Relaxed surfaces of CaSiO3 (P21/c)

Miller indices refer to the conventional cell with roughly a = 7.3 Å, b = 5.9 Å, c = 13.1 Å, beta = 117.1°. A slab's termination, or an adsorbate's site, needn't be the most stable one. Unless it was free, the lattice is the bulk crystal's, which may come from another functional.

A (001) slab (8 Ca, 24 O and 8 Si atoms), relaxed in r2SCAN+rVV10 with the first 16 atoms held:
40
Lattice="5.8915 0 0 0 7.1217 0 0 0 26.7296" pbc="T T F"
Si 5.363 1.173 11.554
O 3.937 1.909 11.592
Ca 2.325 3.594 11.929
Si 4.985 5.235 11.909
Ca 2.494 0.092 12.222
O 0.747 1.87 12.214
O 5.257 6.826 12.351
O 4.858 4.457 13.288
O 1.912 5.41 13.442
O 2.311 3.041 14.379
O 3.692 0.875 14.515
Ca 5.44 2.653 14.508
Si 2.04 4.631 14.821
Ca 5.271 6.273 14.8
O 0.991 0.836 15.137
Si 2.417 1.572 15.176
O 5.729 0.97 7.565
O 0.744 5.76 8.546
Si 0.717 0.298 8.684
Ca 3.972 1.908 8.718
O 4.937 3.863 8.858
Ca 3.219 5.412 8.867
O 2.297 0.484 9.016
O 1.887 3.575 9.312
Si 0.478 4.355 9.346
O 5.663 0.669 10.03
O 0.35 4.753 10.981
O 3.594 5.367 11.082
O 0.648 4.499 15.647
O 3.296 5.114 15.749
O 2.718 2.075 16.699
Si 3.424 5.512 17.383
O 4.833 6.291 17.417
O 5.243 2.261 17.713
Ca 0.273 4.455 17.862
O 1.991 6.004 17.872
Ca 1.026 0.837 18.012
Si 3.663 2.447 18.046
O 3.69 4.107 18.184
O 2.784 1.774 19.165

A (001) slab (16 Ca, 48 O and 16 Si atoms), relaxed in r2SCAN+rVV10 with the first 42 atoms held:
80
Lattice="5.8915 0 0 0 7.1217 0 0 0 37.9772" pbc="T T F"
O 4.858 4.457 13.134
O 1.912 5.41 13.288
O 2.311 3.041 14.225
O 3.692 0.875 14.361
Ca 5.44 2.653 14.354
Ca 5.271 6.273 14.646
Si 2.04 4.631 14.667
O 0.991 0.836 14.984
Si 2.417 1.572 15.022
O 0.71 4.61 15.551
O 3.311 5.136 15.58
O 2.58 1.986 16.619
O 5.181 2.512 16.649
Si 3.474 5.55 17.177
O 4.9 6.286 17.216
Si 3.852 2.491 17.532
Ca 0.62 0.849 17.553
Ca 0.452 4.469 17.846
O 2.199 6.247 17.838
O 3.58 4.081 17.975
O 3.979 1.712 18.912
O 1.033 2.665 19.066
O 0.635 0.296 20.003
O 5.145 5.252 20.139
Ca 3.397 7.03 20.131
Si 0.906 1.886 20.445
Ca 3.566 3.528 20.424
O 1.954 5.213 20.761
Si 0.529 5.949 20.8
O 2.236 1.865 21.328
O 5.526 2.391 21.358
O 0.365 6.363 22.397
O 3.656 6.889 22.427
Si 5.363 2.805 22.955
O 3.937 3.541 22.994
Ca 2.325 5.226 23.331
Si 4.985 6.868 23.31
Ca 2.494 1.724 23.624
O 0.747 3.502 23.616
O 5.257 1.336 23.752
O 4.858 6.089 24.689
O 1.912 7.042 24.843
O 1.586 1.074 7.614
O 0.552 5.807 8.377
O 4.909 3.719 8.668
Si 0.995 0.234 8.804
Ca 3.294 5.379 8.786
Ca 3.365 1.967 8.856
O 1.853 3.652 9.15
Si 0.395 4.351 9.168
O 5.532 0.789 9.642
O 2.224 0.085 9.853
O 0.312 4.729 10.801
O 3.595 5.209 10.936
Si 5.339 1.169 11.265
O 3.904 1.9 11.326
Si 4.967 5.225 11.748
Ca 2.241 3.589 11.761
O 0.71 1.857 11.972
Ca 2.483 0.101 12.088
O 5.221 6.836 12.11
Ca 5.428 4.276 25.889
O 2.275 4.663 25.867
O 3.656 2.52 26.005
Ca 5.187 0.788 26.216
Si 2.021 6.274 26.229
O 0.958 2.477 26.651
Si 2.393 3.208 26.712
O 0.65 6.29 27.041
O 3.257 6.77 27.176
O 5.17 4.292 28.124
O 2.586 3.588 28.335
Si 3.341 0.026 28.809
O 4.799 0.725 28.827
Ca 0.419 2.41 29.121
Si 3.941 4.143 29.173
Ca 0.348 6.12 29.192
O 1.963 0.658 29.309
O 3.498 5.692 29.601
O 4.531 3.303 30.363
